Relaxed structures: MoSe2 on PtTeSe

In the stack, the two sheets are strained by up to about 3% to share a cell.

The stack (Mo4Pt3Se11Te3), relaxed in r2SCAN+rVV10:
21
Lattice="6.6269 0 0 3.3135 5.7391 0 0 0 23.5159" pbc="T T F"
Te 7.73 1.913 6.997
Te 4.418 3.827 6.996
Te 7.732 5.738 6.996
Pt 0 0 8.421
Pt 3.313 1.913 8.416
Pt 6.627 3.826 8.42
Se 2.211 0.006 9.727
Se 5.518 1.913 9.732
Se 2.21 3.82 9.73
Se 3.622 2.084 13.194
Se 6.94 2.084 13.197
Se 5.279 4.948 13.204
Se 8.593 4.956 13.2
Mo 0.31 0.17 14.857
Mo 3.623 0.17 14.857
Mo 1.967 3.04 14.857
Mo 5.28 3.038 14.857
Se 3.624 2.083 16.514
Se 6.937 2.083 16.515
Se 5.28 4.952 16.515
Se 8.594 4.953 16.515
